Relaxed structures: Fm-3m NbN(100) on R-3m NaScO2(10-14)

2 cells of NbN(100) on 1 of NaScO2(10-14), with [011] along [1-210]; the film is strained by +4.0% and +1.3% in the plane and −0.7% along its normal. The learned potential PET-MAD placed the film on the substrate, for up to three pairs of terminations. DFT then relaxed up to 6 Å on each side of the interface, with the rest of the substrate held and the rest of the film rigid, and the same atoms of each slab alone.

The interface (12 N, 8 Na, 12 Nb, 16 O and 8 Sc atoms), relaxed in r2SCAN+rVV10:
56
Lattice="3.155 0 0 0 6.4756 0 0 0 43.2" pbc="T T F"
Na 1.578 2.211 7.072
O 3.153 4.053 7.108
O 0.001 0.351 7.33
Sc 1.576 5.35 7.302
O 1.577 5.541 9.327
Sc 3.154 0.523 9.421
Na 3.154 3.714 9.459
O 1.578 1.916 9.579
O 0 0.598 11.563
Sc 1.577 2.028 11.692
Na 1.577 5.265 11.692
O 0 3.458 11.821
O 1.577 2.135 13.822
Na 0 0.327 13.951
Sc 0 3.565 13.951
O 1.577 4.995 14.079
O 0 3.672 16.081
Na 1.577 1.864 16.21
Sc 1.577 5.102 16.21
O 0 0.056 16.338
O 1.577 5.209 18.34
Sc 3.155 0.159 18.47
Na 0 3.389 18.465
O 1.577 1.58 18.609
O 0 0.262 20.578
Sc 1.577 1.691 20.733
Na 1.577 4.905 20.703
O 0 3.09 20.854
O 1.577 1.762 22.909
Na 0 6.418 22.852
Sc 3.155 3.254 23.01
O 1.577 4.65 23.059
N 3.155 3.204 25.131
N 3.154 6.442 25.125
Nb 1.578 1.511 25.29
Nb 1.576 4.858 25.287
Nb 0.009 0.336 27.279
Nb 0.009 3.561 27.277
N 1.585 1.913 27.416
N 1.585 5.159 27.439
N 3.154 0.099 29.487
N 3.154 3.337 29.482
Nb 1.576 1.665 29.583
Nb 1.576 4.903 29.564
Nb 0.009 0.435 31.675
N 1.587 2.054 31.675
Nb 0.009 3.673 31.675
N 1.587 5.292 31.675
N 0.017 0.448 33.821
N 0.017 3.686 33.821
Nb 1.594 2.064 33.971
Nb 1.594 5.302 33.971
Nb 0.016 0.443 35.889
Nb 0.016 3.68 35.889
N 1.597 2.064 36.148
N 1.597 5.302 36.148

The slab of R-3m NaScO2(10-14) alone (8 Na, 16 O and 8 Sc atoms), relaxed in r2SCAN+rVV10:
32
Lattice="3.155 0 0 0 6.4756 0 0 0 30.24" pbc="T T F"
Na 1.578 2.211 7.111
O 3.153 4.053 7.148
Sc 1.576 5.35 7.342
O 0.001 0.351 7.369
O 1.577 5.541 9.367
Sc 3.154 0.523 9.461
Na 3.154 3.714 9.498
O 1.578 1.916 9.619
O 0 0.598 11.603
Sc 1.577 2.028 11.732
Na 1.577 5.265 11.732
O 0 3.458 11.86
O 1.577 2.135 13.862
Na 0 0.327 13.991
Sc 0 3.565 13.991
O 1.577 4.995 14.119
O 0 3.672 16.121
Na 1.577 1.864 16.25
Sc 1.577 5.102 16.25
O 0 0.056 16.378
O 1.577 5.209 18.38
Sc 3.154 0.162 18.503
Na 0.001 3.389 18.512
O 1.578 1.575 18.648
O 0 0.259 20.633
Na 1.578 4.941 20.746
Sc 1.578 1.65 20.791
O 0 3.112 20.884
O 1.578 1.821 22.884
Sc 0.001 3.297 22.907
O 1.578 4.598 23.107
Na 3.154 6.442 23.135

The strained slab of Fm-3m NbN(100) alone (12 N and 12 Nb atoms), relaxed in r2SCAN+rVV10:
24
Lattice="3.155 0 0 0 6.4756 0 0 0 25.6" pbc="T T F"
N 0.015 0.903 7.259
N 0.02 4.143 7.251
Nb 1.609 2.559 7.545
Nb 1.586 5.791 7.545
Nb 0.006 0.628 9.493
Nb 0.01 3.865 9.487
N 1.587 2.259 9.613
N 1.587 5.497 9.61
N 0.021 0.839 11.684
N 0.02 4.076 11.68
Nb 1.597 2.513 11.793
Nb 1.601 5.748 11.788
Nb 0.007 0.487 13.874
N 1.584 2.106 13.874
Nb 0.007 3.724 13.874
N 1.584 5.343 13.874
N 0.015 0.5 16.02
N 0.015 3.738 16.02
Nb 1.591 2.116 16.17
Nb 1.591 5.354 16.17
Nb 0.013 0.494 18.088
Nb 0.013 3.732 18.088
N 1.595 2.116 18.348
N 1.595 5.354 18.348
